Relaxed surfaces of Lu3Sc2Te7 (C2/m)

Miller indices refer to the conventional cell with roughly a = 13.8 Å, b = 4.1 Å, c = 12.7 Å, beta = 104.6°. A slab's termination, or an adsorbate's site, needn't be the most stable one. Unless it was free, the lattice is the bulk crystal's, which may come from another functional.

A (31-1) slab (12 Lu, 8 Sc and 28 Te atoms), relaxed in r2SCAN with the first 22 atoms held:
48
Lattice="9.2835 0 0 4.2457 12.4337 0 0 0 26.4271" pbc="T T F"
Lu 9.213 2.825 10.789
Te 6.841 4.915 11.262
Sc 3.989 5.81 11.405
Te 6.723 1.099 11.473
Lu 3.808 0.507 11.682
Te 10.573 6.724 11.682
Te 5.138 12.349 11.891
Sc 7.873 7.638 11.959
Te 5.02 8.532 12.101
Lu 11.933 10.623 12.575
Te 8.925 10.287 12.68
Te 9.482 3.415 13.747
Lu 6.475 3.078 13.852
Te 4.104 5.169 14.326
Te 3.985 1.353 14.536
Sc 10.534 6.063 14.468
Lu 1.07 0.76 14.745
Te 7.835 6.977 14.745
Te 7.439 0.168 14.954
Sc 5.135 7.891 15.023
Te 11.566 8.786 15.165
Lu 9.195 10.876 15.638
Te 5.711 2.913 7.288
Lu 2.843 2.891 8.226
Te 9.491 4.685 8.203
Te 0.309 0.905 8.266
Te 3.798 6.064 8.437
Sc 6.625 5.393 8.522
Lu 6.661 0.449 8.659
Te 7.992 12.258 8.733
Sc 10.475 7.325 9.043
Te 7.604 8.204 8.965
Te 11.823 10.05 9.359
Lu 5.546 10.586 9.604
Te 2.907 3.193 11.06
Te 6.217 10.508 15.367
Lu 3.578 3.115 16.823
Te 6.585 3.652 17.068
Sc 7.932 6.376 17.384
Te 10.803 5.497 17.462
Te 1.132 1.443 17.694
Lu 7.5 0.818 17.768
Sc 11.783 8.308 17.905
Te 5.326 7.637 17.99
Te 4.569 0.362 18.161
Te 8.916 9.016 18.224
Lu 6.28 10.81 18.201
Te 12.696 10.788 19.139

A (001) slab (3 Lu, 2 Sc and 7 Te atoms), relaxed in r2SCAN with the first 4 atoms held:
12
Lattice="4.1163 0 0 -2.0582 6.9325 0 0 0 25.8553" pbc="T T F"
Te 2.058 5.766 10.955
Te 2.058 2.229 12.655
Sc 0 0.242 13.535
Te 0 5.392 14.423
Te 0 5.084 7.324
Lu 2.058 6.87 8.296
Te 2.058 2.059 8.659
Lu 0 3.72 10.067
Sc 2.058 3.503 15.359
Te 0 1.607 16.288
Lu 0 6.494 17.082
Te 2.058 4.71 18.09

A (101) slab (9 Lu, 6 Sc and 21 Te atoms), relaxed in r2SCAN with the first 12 atoms held:
36
Lattice="4.1163 0 0 0 20.9925 0 0 0 26.8495" pbc="T T F"
Te 2.058 19.68 11.712
Te 0 2.552 11.912
Te 0 6.41 12.627
Sc 2.058 8.534 13.09
Lu 0 0 13.425
Te 0 10.496 13.425
Lu 2.058 16.872 13.365
Lu 2.058 4.12 13.485
Sc 2.058 12.459 13.76
Te 0 14.582 14.223
Te 0 18.441 14.937
Te 2.058 1.313 15.137
Te 2.058 17.977 7.702
Te 0 13.478 7.833
Te 2.058 0.934 8.516
Te 2.058 5.031 8.921
Lu 2.058 15.31 9.03
Sc 0 2.88 9.107
Lu 0 19.382 9.316
Sc 0 6.895 9.827
Te 2.058 9.089 9.911
Lu 0 11.437 10.036
Te 0 16.661 10.97
Te 2.058 13.189 11.126
Te 2.058 7.803 15.723
Te 0 4.332 15.88
Lu 0 9.555 16.814
Te 2.058 11.903 16.939
Sc 0 14.098 17.023
Lu 0 1.61 17.534
Sc 0 18.113 17.743
Lu 2.058 5.682 17.82
Te 2.058 15.961 17.929
Te 2.058 20.059 18.334
Te 0 7.515 19.017
Te 2.058 3.015 19.147

A (51-1) slab (15 Lu, 10 Sc and 35 Te atoms), relaxed in r2SCAN:
60
Lattice="12.4081 0 0 -5.1348 12.394 0 0 0 27.6145" pbc="T T F"
Te 1.014 4.154 7.778
Te 6.668 3.024 8.011
Te 4.031 0.035 8.361
Lu 3.733 3.072 8.468
Te 4.467 6.02 9.095
Sc 1.829 6.632 9.082
Lu 6.844 0.324 9.24
Te 9.759 0.742 9.677
Te 2.499 9.748 9.77
Sc 7.049 5.145 9.878
Te 9.834 4.539 10.06
Lu -0.192 2.582 10.172
Te 7.629 7.969 10.594
Te -4.6 11.959 10.832
Lu 5.282 10.314 10.961
Te 2.71 2.798 11.144
Sc -2.095 7.104 11.309
Lu -1.721 12.379 11.251
Te 0.769 6.3 11.574
Sc 3.534 5.408 11.868
Te 6.266 0.633 12.089
Lu 8.841 2.415 12.239
Te -1.057 9.688 12.276
Te 6.305 4.361 12.485
Te 4.318 8.03 12.926
Lu 1.882 10.034 12.863
Te -0.7 2.782 13.1
Te 4.369 11.892 13.317
Sc 7.078 7.077 13.401
Lu 0 0 13.807
Te -2.567 6.197 13.807
Sc 0.195 5.317 14.213
Te 2.905 0.502 14.297
Te 7.973 9.612 14.515
Te 2.955 4.364 14.688
Lu 5.392 2.36 14.752
Te 0.969 8.033 15.129
Te 8.33 2.706 15.339
Lu -1.568 9.979 15.376
Te 1.007 11.761 15.525
Sc 3.739 6.986 15.747
Te 6.505 6.094 16.041
Sc 9.368 5.29 16.305
Lu 8.994 0.015 16.363
Te 4.563 9.596 16.471
Lu 1.991 2.08 16.653
Te 11.873 0.435 16.783
Te -0.356 4.425 17.021
Lu 7.466 9.812 17.442
Te -2.56 7.855 17.555
Sc 0.224 7.249 17.736
Te 4.774 2.646 17.845
Te -2.486 11.652 17.937
Lu 0.43 12.07 18.375
Sc 5.445 5.762 18.533
Te 2.806 6.374 18.52
Lu 3.54 9.323 19.146
Te 3.242 12.359 19.253
Te 0.606 9.37 19.603
Te 6.26 8.24 19.836

A (311) slab (12 Lu, 8 Sc and 28 Te atoms), relaxed in r2SCAN with the first 17 atoms held:
48
Lattice="9.2835 0 0 0.4377 13.4084 0 0 0 26.2633" pbc="T T F"
Lu 1.596 4.818 11.05
Te 4.604 5.166 11.11
Sc 2.995 9.739 11.45
Te 9.426 10.47 11.985
Te 8.509 6.462 12.427
Sc 5.656 7.192 12.962
Te 4.047 11.766 13.301
Lu 7.054 12.113 13.361
Te 9.106 0.552 13.542
Lu 2.738 1.174 13.626
Te 2.957 7.879 13.626
Te 5.653 1.797 13.711
Lu 8.142 3.644 13.891
Te 1.866 3.991 13.951
Sc 9.541 8.565 14.29
Te 6.688 9.296 14.826
Te 5.771 5.287 15.267
Te 9.088 0.822 7.237
Te 5.255 2.741 7.695
Te 1.691 4.31 7.807
Te 8.283 10.169 7.759
Lu 2.543 1.443 8.035
Te 7.143 6.362 7.954
Lu 8.131 3.552 8.119
Lu 4.307 5.614 8.352
Te 3.165 11.704 8.78
Sc 5.857 10.947 8.968
Lu 9.578 12.17 9.393
Te 2.029 7.601 9.577
Sc 8.448 8.197 9.945
Te 6.9 13.034 10.474
Te 2.529 1.781 10.827
Lu 5.475 2.407 10.761
Te 5.748 9.012 10.835
Te 8.329 3.123 10.914
Lu 4.142 10.555 15.986
Sc 3.19 6.367 16.113
Te 1.164 10.55 16.292
Lu 9.406 13.3 16.324
Lu 5.133 2.301 16.551
Te 0.305 6.528 16.599
Te 6.47 12.639 16.555
Te 2.492 0.858 16.667
Sc 1.324 3.605 16.72
Sc 6.879 7.37 16.767
Te 8.013 2.656 17.086
Te 4.443 8.289 17.911
Te 3.567 4.304 18.194

A (001) slab (3 Lu, 2 Sc and 7 Te atoms), relaxed in r2SCAN with the first 4 atoms held:
12
Lattice="4.1163 0 0 -2.0582 6.9325 0 0 0 25.9309" pbc="T T F"
Te 0 4.704 11.156
Te 0 1.167 12.856
Lu 2.058 3.361 13.2
Te 0 4.862 14.976
Te 2.058 5.158 7.607
Sc 0 3.455 8.616
Te 2.058 1.474 9.129
Sc 2.058 6.625 10.1
Lu 2.059 6.911 15.72
Te 2.059 1.879 16.655
Lu 0 3.796 17.644
Te 2.059 5.644 18.55

A (20-3) slab (18 Lu, 12 Sc and 42 Te atoms), relaxed in r2SCAN with the first 26 atoms held:
72
Lattice="8.2326 0 0 2.0582 21.6207 0 0 0 27.1596" pbc="T T F"
Te 2.058 18.229 11.593
Te 6.174 18.229 11.593
Te 4.116 14.623 11.958
Te 8.233 14.623 11.958
Te 2.058 10.866 12.51
Te 6.174 10.866 12.51
Te 2.058 6.623 12.891
Te 6.174 6.623 12.891
Sc 4.116 17.277 13.342
Sc 8.233 17.277 13.342
Lu 4.116 8.87 13.486
Lu 8.233 8.87 13.486
Lu 4.116 4.578 13.58
Lu 8.233 4.578 13.58
Lu 4.116 0.285 13.673
Lu 8.233 0.285 13.673
Sc 2.058 13.499 13.818
Sc 6.174 13.499 13.818
Te 2.058 2.533 14.269
Te 6.174 2.533 14.269
Te 4.116 19.911 14.649
Te 8.233 19.911 14.649
Te 2.058 16.153 15.202
Te 6.174 16.153 15.202
Te 4.116 12.548 15.566
Te 8.233 12.548 15.566
Te 6.175 2.84 7.992
Te 2.054 20.376 8.052
Te 6.179 20.376 8.052
Te 8.23 16.429 8.325
Te 4.117 16.466 8.366
Te 4.099 12.357 8.765
Te 8.255 12.353 8.767
Sc 4.378 1.163 9.523
Sc 7.972 1.163 9.523
Te 4.181 8.113 9.475
Te 8.169 8.112 9.474
Lu 2.059 10.35 9.642
Lu 6.177 10.426 9.639
Lu 2.064 14.748 9.637
Lu 6.166 14.745 9.637
Sc 8.232 19.039 9.605
Sc 4.116 19.133 9.654
Lu 6.175 5.572 9.901
Lu 2.059 6.103 10.099
Te 3.923 3.877 10.701
Te 8.427 3.877 10.701
Te 2.058 0.213 11.238
Te 6.174 0.057 11.409
Te 6.174 9.099 15.75
Te 2.058 8.943 15.922
Te 3.922 5.279 16.458
Te 8.426 5.279 16.458
Lu 2.057 3.053 17.06
Lu 6.174 3.584 17.259
Sc 2.058 11.643 17.506
Lu 4.11 16.028 17.523
Lu 8.241 16.031 17.523
Lu 4.115 20.426 17.518
Lu 8.23 20.351 17.521
Sc 4.377 7.993 17.637
Sc 7.971 7.992 17.637
Sc 6.175 11.738 17.554
Te 4.18 1.043 17.686
Te 8.168 1.042 17.685
Te 2.076 18.419 18.395
Te 6.153 18.423 18.393
Te 2.057 14.311 18.793
Te 6.177 14.347 18.834
Te 4.121 10.401 19.108
Te 8.228 10.4 19.108
Te 6.174 6.315 19.168

A (11-1) slab (9 Lu, 6 Sc and 21 Te atoms), relaxed in r2SCAN:
36
Lattice="7.2316 0 0 3.1073 12.7659 0 0 0 25.8789" pbc="T T F"
Te 1.52 0.753 7.492
Te 7.418 8.91 7.707
Te 5.044 3.636 7.848
Sc 6.082 6.415 8.331
Lu 6.303 1.153 9.006
Te 3.882 7.843 9.005
Lu 5.423 10.735 9.021
Lu 2.635 2.838 9.419
Te 2.793 11.255 10.227
Sc 8.718 8.642 10.377
Te 3.734 0.411 10.578
Te 7.613 5.903 10.577
Te 7.519 2.167 11.433
Sc 5.038 7.09 11.638
Te 6.336 9.749 11.693
Te 3.758 4.398 11.774
Lu 4.505 12.127 12.578
Lu 4.889 1.898 12.939
Te 2.826 8.281 12.939
Lu 1.147 4.434 13.301
Te 9.127 12.164 14.105
Te 6.549 6.812 14.186
Sc 7.847 9.471 14.241
Te 2.258 1.628 14.446
Te 6.043 3.384 15.301
Te 5.272 10.658 15.301
Sc 4.166 7.919 15.502
Te 2.86 5.306 15.652
Lu 7.142 0.957 16.46
Lu 3.474 2.643 16.872
Lu 7.461 5.826 16.858
Te 9.002 8.718 16.874
Sc 6.803 10.146 17.548
Te 4.733 0.16 18.031
Te 5.466 7.651 18.172
Te 1.026 3.042 18.387
